Relaxed point defects in VAg2Na4Cl8 (I4/mmm)

Each is one defect in a periodic cell, named by the atoms that it adds and removes. Nearby atoms may have rearranged, and its site needn't be the most stable one. Unless it was free, the lattice is the bulk crystal's, which may come from another functional.

One Ag vacancy (Ag7Cl32Na16V4, net moment 0.2 μB), relaxed in r2SCAN+rVV10:
59
Lattice="7.7855 7.7855 0 7.7855 -7.7855 0 -23.3566 0 -10.9839" pbc="T T T"
Cl -15.571 0.026 -8.488
Cl -7.786 -0.026 -8.488
Na -13.652 -1.977 -8.28
Na -9.705 1.977 -8.28
Na -5.866 1.977 -8.28
Na -9.705 5.809 -8.28
Na -9.734 -5.841 -8.227
Cl -7.786 -3.893 -8.185
Na -9.734 -1.944 -8.227
Na -5.837 -1.944 -8.227
Cl -11.678 0 -8.228
Cl -3.893 0 -8.228
Na -13.622 1.944 -8.227
Cl -7.786 3.893 -8.142
Cl -11.666 -3.893 -7.983
Cl -11.69 3.893 -7.983
Cl -5.64 -5.662 -5.482
Cl -2.146 -5.662 -5.502
V -3.893 -3.893 -5.492
Cl -5.64 -2.123 -5.482
Cl -2.146 -2.123 -5.502
Ag -11.678 0 -5.492
Ag -3.893 0 -5.492
Cl -5.64 2.123 -5.502
Cl -2.146 2.123 -5.482
Ag -7.786 3.893 -5.508
V -3.893 3.893 -5.492
Ag 0 3.893 -5.476
Cl -5.64 5.662 -5.502
Cl -2.146 5.662 -5.482
Cl 3.881 -3.893 -3.001
Cl 3.905 3.893 -3.001
Na 1.949 -5.841 -2.757
Cl 0 -3.893 -2.799
Na -1.949 -1.944 -2.757
Na 1.949 -1.944 -2.757
Cl -3.893 0 -2.755
Cl 3.893 0 -2.755
Na 5.837 1.944 -2.757
Cl 0 3.893 -2.842
Na 5.866 -1.977 -2.704
Na -1.92 1.977 -2.704
Na 1.92 1.977 -2.704
Na 1.92 5.809 -2.704
Cl 0 -0.026 -2.496
Cl 7.786 0.026 -2.496
Cl 6.013 -1.662 0
Cl 9.558 -1.662 0
Ag 3.893 0 0
V 7.786 0.018 0
Ag 11.678 0 0
Cl 1.773 1.662 0
Cl 13.798 1.662 0
Cl 6.043 1.806 0
Cl 9.528 1.806 0
Ag 7.786 3.893 0
Cl 6.043 5.979 0
Cl 9.528 5.979 0
V 7.786 7.768 0
